Relaxed crystal structures

Zn2SnGeSb4 (I-4), relaxed in r2SCAN:
{"group": "I-4", "cell": {"a": 6.216, "c": 12.417}, "sites": [["Zn", "2a", 0, 0, 0], ["Zn", "2c", 0, 0.5, 0.25], ["Sn", "2b", 0, 0, 0.5], ["Ge", "2d", 0, 0.5, 0.75], ["Sb", "8g", 0.2376, 0.2353, 0.8705]]}

Zn2SnGeSb4 (I-4), relaxed in HSEsol:
{"group": "I-4", "cell": {"a": 6.164, "c": 12.285}, "sites": [["Zn", "2a", 0, 0, 0], ["Zn", "2c", 0, 0.5, 0.25], ["Sn", "2b", 0, 0, 0.5], ["Ge", "2d", 0, 0.5, 0.75], ["Sb", "8g", 0.2376, 0.2375, 0.8705]]}

Zn2PbSiAs4 (I-4), relaxed in r2SCAN:
{"group": "I-4", "cell": {"a": 5.769, "c": 11.516}, "sites": [["Zn", "2a", 0, 0, 0], ["Zn", "2c", 0, 0.5, 0.25], ["Pb", "2b", 0, 0, 0.5], ["Si", "2d", 0, 0.5, 0.75], ["As", "8g", 0.2225, 0.239, 0.8643]]}

Zn2PbGeAs4 (I-4), relaxed in r2SCAN:
{"group": "I-4", "cell": {"a": 5.806, "c": 11.65}, "sites": [["Zn", "2a", 0, 0, 0], ["Zn", "2c", 0, 0.5, 0.25], ["Pb", "2b", 0, 0, 0.5], ["Ge", "2d", 0, 0.5, 0.75], ["As", "8g", 0.2289, 0.2328, 0.867]]}
